Relaxed structures: R-3m LiCoO2(0001) on I4/mmm Ca4Bi2O(001)

10 cells of LiCoO2(0001) on 3 of Ca4Bi2O(001), with [1-100] along [010]; the film is strained by +1.1% and −2.7% in the plane and +0.6% along its normal. The learned potential PET-MAD placed the film on the substrate, for up to three pairs of terminations. DFT then relaxed up to 6 Å on each side of the interface, with the rest of the substrate held and the rest of the film rigid, and the same atoms of each slab alone.

The interface (18 Bi, 36 Ca, 40 Co, 40 Li and 89 O atoms), relaxed in r2SCAN+rVV10:
223
Lattice="4.7218 0 0 0 14.1655 0 0 0 56" pbc="T T F"
Ca 4.719 0 7.212
Ca 4.719 4.722 7.212
Ca 4.719 9.444 7.212
Bi 2.355 2.361 7.356
Bi 2.355 7.083 7.356
Bi 2.355 11.805 7.356
Ca 2.358 -0.001 9.737
Ca 0 2.36 9.739
Ca 2.358 4.721 9.737
O 4.721 4.72 9.674
Ca 0 7.082 9.739
Ca 2.358 9.443 9.737
O 4.721 9.442 9.674
Ca 0 11.803 9.739
O 4.721 14.164 9.674
Bi 2.361 2.361 12.056
Bi 2.361 7.083 12.056
Bi 2.361 11.805 12.056
Ca 0 0 12.428
Ca 0 4.722 12.428
Ca 0 9.444 12.428
Ca 2.361 2.361 15.286
Ca 2.361 7.083 15.286
Ca 2.361 11.805 15.286
Bi 0 0 15.657
Bi 0 4.722 15.657
Bi 0 9.444 15.657
Ca 2.361 0 17.973
Ca 0 2.361 17.973
O 2.361 2.361 17.973
Ca 2.361 4.722 17.973
Ca 0 7.083 17.973
O 2.361 7.083 17.973
Ca 2.361 9.444 17.973
Ca 0 11.805 17.973
O 2.361 11.805 17.973
Bi 0 0 20.29
Bi 0 4.722 20.29
Bi 0 9.444 20.29
Ca 2.361 2.361 20.661
Ca 2.361 7.083 20.661
Ca 2.361 11.805 20.661
Ca 0 0 23.519
Ca 0 4.722 23.519
Ca 0 9.444 23.519
Bi 2.361 2.361 23.89
Bi 2.361 7.083 23.89
Bi 2.361 11.805 23.89
O 0.002 4.743 25.884
O 0.003 9.443 25.884
Ca 2.365 0.029 26.103
Ca 0.003 11.709 26.138
Ca 0.003 2.489 26.161
Ca 2.364 4.79 26.208
Ca 0.004 7.089 26.22
Ca 2.364 9.382 26.219
O 0.005 0.016 26.293
Bi 2.365 11.855 28.426
Bi 2.366 2.378 28.475
Bi 2.378 7.078 28.541
Ca 0.011 0.06 28.598
Ca 0.009 4.749 29.902
Ca 4.719 10.205 30.083
Li 2.335 8.641 30.849
Li 2.357 0.463 30.866
Li 2.367 3.096 30.989
Li 2.37 6.16 30.991
Li 2.358 11.874 31.001
O 3.161 4.646 31.895
O 0.793 8.908 31.936
O 3.149 10.287 31.883
O 0.779 11.698 31.943
O 0.793 0.396 31.996
O 3.14 1.795 32.018
O 0.789 3.26 31.964
O 0.783 6.03 31.958
O 3.142 7.475 32.018
O 3.137 13.181 31.988
Co 3.927 0.398 33
Co 1.546 1.81 33.005
Co 3.929 3.225 32.986
Co 1.558 4.643 32.993
Co 3.928 6.06 32.99
Co 1.544 7.475 32.997
Co 3.924 8.889 32.981
Co 1.556 10.307 32.975
Co 3.924 11.734 32.97
Co 1.544 13.152 32.995
O 2.315 0.39 34.031
O 4.678 1.827 34.031
O 2.34 3.238 34.023
O 4.698 4.647 34.009
O 2.332 6.07 34.018
O 4.677 7.479 34.017
O 2.331 8.893 34.007
O 4.696 10.313 33.99
O 2.338 11.713 34.004
O 4.677 13.122 34.017
Li 0.77 0.402 35.326
Li 3.127 1.818 35.316
Li 0.772 3.225 35.319
Li 3.128 4.636 35.318
Li 0.773 6.057 35.328
Li 3.128 7.478 35.323
Li 0.772 8.902 35.326
Li 3.127 10.325 35.313
Li 0.771 11.738 35.313
Li 3.126 13.148 35.313
O 3.927 0.397 36.609
O 1.566 1.813 36.609
O 3.927 3.23 36.609
O 1.566 4.647 36.609
O 3.927 6.063 36.609
O 1.566 7.48 36.609
O 3.927 8.896 36.609
O 1.566 10.313 36.609
O 3.927 11.729 36.609
O 1.566 13.146 36.609
Co 2.337 0.396 37.64
Co 4.697 1.813 37.64
Co 2.337 3.229 37.64
Co 4.697 4.646 37.64
Co 2.337 6.063 37.64
Co 4.697 7.479 37.64
Co 2.337 8.896 37.64
Co 4.697 10.312 37.64
Co 2.337 11.729 37.64
Co 4.697 13.145 37.64
O 0.746 0.396 38.671
O 3.106 1.813 38.671
O 0.746 3.229 38.671
O 3.106 4.646 38.671
O 0.746 6.062 38.671
O 3.106 7.479 38.671
O 0.746 8.896 38.671
O 3.106 10.312 38.671
O 0.746 11.729 38.671
O 3.106 13.145 38.671
Li 3.911 0.396 39.964
Li 1.55 1.813 39.964
Li 3.911 3.229 39.964
Li 1.55 4.646 39.964
Li 3.911 6.063 39.964
Li 1.55 7.479 39.964
Li 3.911 8.896 39.964
Li 1.55 10.312 39.964
Li 3.911 11.729 39.964
Li 1.55 13.145 39.964
O 2.353 0.397 41.256
O 4.714 1.813 41.256
O 2.353 3.23 41.256
O 4.714 4.647 41.256
O 2.353 6.063 41.256
O 4.714 7.48 41.256
O 2.353 8.896 41.256
O 4.714 10.313 41.256
O 2.353 11.729 41.256
O 4.714 13.146 41.256
Co 0.763 0.396 42.287
Co 3.124 1.813 42.287
Co 0.763 3.229 42.287
Co 3.124 4.646 42.287
Co 0.763 6.063 42.287
Co 3.124 7.479 42.287
Co 0.763 8.896 42.287
Co 3.124 10.312 42.287
Co 0.763 11.729 42.287
Co 3.124 13.145 42.287
O 3.893 0.396 43.318
O 1.533 1.813 43.318
O 3.893 3.229 43.318
O 1.533 4.646 43.318
O 3.893 6.062 43.318
O 1.533 7.479 43.318
O 3.893 8.896 43.318
O 1.533 10.312 43.318
O 3.893 11.729 43.318
O 1.533 13.145 43.318
Li 2.342 0.395 44.633
Li 4.698 1.813 44.625
Li 2.342 3.228 44.633
Li 4.698 4.646 44.625
Li 2.342 6.062 44.633
Li 4.698 7.479 44.625
Li 2.342 8.895 44.633
Li 4.698 10.313 44.625
Li 2.342 11.728 44.633
Li 4.698 13.146 44.625
O 0.793 0.397 45.939
O 3.124 1.814 45.925
O 0.793 3.23 45.939
O 3.124 4.647 45.925
O 0.793 6.063 45.939
O 3.124 7.48 45.925
O 0.793 8.896 45.939
O 3.124 10.313 45.925
O 0.793 11.729 45.939
O 3.124 13.147 45.925
Co 3.916 0.397 46.937
Co 3.916 3.23 46.937
Co 3.916 6.063 46.937
Co 3.916 8.896 46.937
Co 3.916 11.729 46.937
Co 1.538 1.813 46.976
Co 1.538 4.646 46.976
Co 1.538 7.479 46.976
Co 1.538 10.312 46.976
Co 1.538 13.145 46.976
O 4.67 1.814 47.95
O 4.67 4.647 47.95
O 4.67 7.48 47.95
O 4.67 10.313 47.95
O 4.67 13.146 47.95
O 2.333 0.396 48.004
O 2.333 3.229 48.004
O 2.333 6.062 48.004
O 2.333 8.895 48.004
O 2.333 11.728 48.004
Li 3.131 1.814 48.896
Li 3.131 4.647 48.896
Li 3.131 7.48 48.896
Li 3.131 10.313 48.896
Li 3.131 13.146 48.896

The strained slab of R-3m LiCoO2(0001) alone (40 Co, 40 Li and 80 O atoms), relaxed in r2SCAN+rVV10:
160
Lattice="4.7218 0 0 0 14.1655 0 0 0 32" pbc="T T F"
Li 2.364 0.469 7.069
Li 2.364 3.303 7.069
Li 2.364 6.136 7.069
Li 2.364 8.969 7.069
Li 2.364 11.802 7.069
O 0.802 0.469 8.018
O 3.136 1.886 7.971
O 0.802 3.302 8.018
O 3.136 4.719 7.971
O 0.802 6.136 8.018
O 3.136 7.552 7.971
O 0.802 8.969 8.018
O 3.136 10.385 7.971
O 0.802 11.802 8.018
O 3.136 13.218 7.971
Co 3.934 0.469 9.004
Co 1.553 1.886 9.032
Co 3.934 3.303 9.004
Co 1.553 4.719 9.032
Co 3.934 6.136 9.004
Co 1.553 7.552 9.032
Co 3.934 8.969 9.004
Co 1.553 10.385 9.032
Co 3.934 11.802 9.004
Co 1.553 13.218 9.032
O 4.683 1.886 10.039
O 4.683 4.719 10.039
O 4.683 7.552 10.039
O 4.683 10.385 10.039
O 4.683 13.218 10.039
O 2.345 0.469 10.054
O 2.345 3.302 10.054
O 2.345 6.136 10.054
O 2.345 8.969 10.054
O 2.345 11.802 10.054
Li 3.131 1.886 11.344
Li 3.131 4.719 11.344
Li 3.131 7.552 11.344
Li 3.131 10.386 11.344
Li 3.131 13.219 11.344
Li 0.779 0.47 11.354
Li 0.779 3.303 11.354
Li 0.779 6.136 11.354
Li 0.779 8.969 11.354
Li 0.779 11.802 11.354
O 3.938 0.469 12.646
O 1.577 1.886 12.646
O 3.938 3.303 12.646
O 1.577 4.719 12.646
O 3.938 6.136 12.646
O 1.577 7.552 12.646
O 3.938 8.969 12.646
O 1.577 10.385 12.646
O 3.938 11.802 12.646
O 1.577 13.218 12.646
Co 2.348 0.469 13.677
Co 4.708 1.885 13.677
Co 2.348 3.302 13.677
Co 4.708 4.719 13.677
Co 2.348 6.135 13.677
Co 4.708 7.552 13.677
Co 2.348 8.968 13.677
Co 4.708 10.385 13.677
Co 2.348 11.801 13.677
Co 4.708 13.218 13.677
O 0.756 0.469 14.708
O 3.117 1.885 14.708
O 0.756 3.302 14.708
O 3.117 4.718 14.708
O 0.756 6.135 14.708
O 3.117 7.551 14.708
O 0.756 8.968 14.708
O 3.117 10.385 14.708
O 0.756 11.801 14.708
O 3.117 13.218 14.708
Li 3.922 0.469 16.001
Li 1.561 1.885 16.001
Li 3.922 3.302 16.001
Li 1.561 4.719 16.001
Li 3.922 6.135 16.001
Li 1.561 7.552 16.001
Li 3.922 8.968 16.001
Li 1.561 10.385 16.001
Li 3.922 11.801 16.001
Li 1.561 13.218 16.001
O 2.364 0.469 17.294
O 0.003 1.886 17.294
O 2.364 3.303 17.294
O 0.003 4.719 17.294
O 2.364 6.136 17.294
O 0.003 7.552 17.294
O 2.364 8.969 17.294
O 0.003 10.385 17.294
O 2.364 11.802 17.294
O 0.003 13.218 17.294
Co 0.774 0.469 18.324
Co 3.135 1.885 18.324
Co 0.774 3.302 18.324
Co 3.135 4.719 18.324
Co 0.774 6.135 18.324
Co 3.135 7.552 18.324
Co 0.774 8.968 18.324
Co 3.135 10.385 18.324
Co 0.774 11.801 18.324
Co 3.135 13.218 18.324
O 3.904 0.469 19.355
O 1.543 1.885 19.355
O 3.904 3.302 19.355
O 1.543 4.718 19.355
O 3.904 6.135 19.355
O 1.543 7.551 19.355
O 3.904 8.968 19.355
O 1.543 10.385 19.355
O 3.904 11.801 19.355
O 1.543 13.218 19.355
Li 2.353 0.468 20.67
Li 4.709 1.886 20.662
Li 2.353 3.301 20.67
Li 4.709 4.719 20.662
Li 2.353 6.134 20.67
Li 4.709 7.552 20.662
Li 2.353 8.967 20.67
Li 4.709 10.385 20.662
Li 2.353 11.8 20.67
Li 4.709 13.218 20.662
O 0.804 0.47 21.976
O 3.135 1.887 21.962
O 0.804 3.303 21.976
O 3.135 4.72 21.962
O 0.804 6.136 21.976
O 3.135 7.553 21.962
O 0.804 8.969 21.976
O 3.135 10.386 21.962
O 0.804 11.802 21.976
O 3.135 13.219 21.962
Co 3.927 0.469 22.974
Co 1.549 1.885 23.013
Co 3.927 3.302 22.974
Co 1.549 4.718 23.013
Co 3.927 6.136 22.974
Co 1.549 7.551 23.013
Co 3.927 8.969 22.974
Co 1.549 10.384 23.013
Co 3.927 11.802 22.974
Co 1.549 13.217 23.013
O 2.344 0.469 24.041
O 4.68 1.886 23.987
O 2.344 3.302 24.041
O 4.68 4.72 23.987
O 2.344 6.135 24.041
O 4.68 7.553 23.987
O 2.344 8.968 24.041
O 4.68 10.386 23.987
O 2.344 11.801 24.041
O 4.68 13.219 23.987
Li 3.142 1.887 24.933
Li 3.142 4.72 24.933
Li 3.142 7.553 24.933
Li 3.142 10.386 24.933
Li 3.142 13.219 24.933
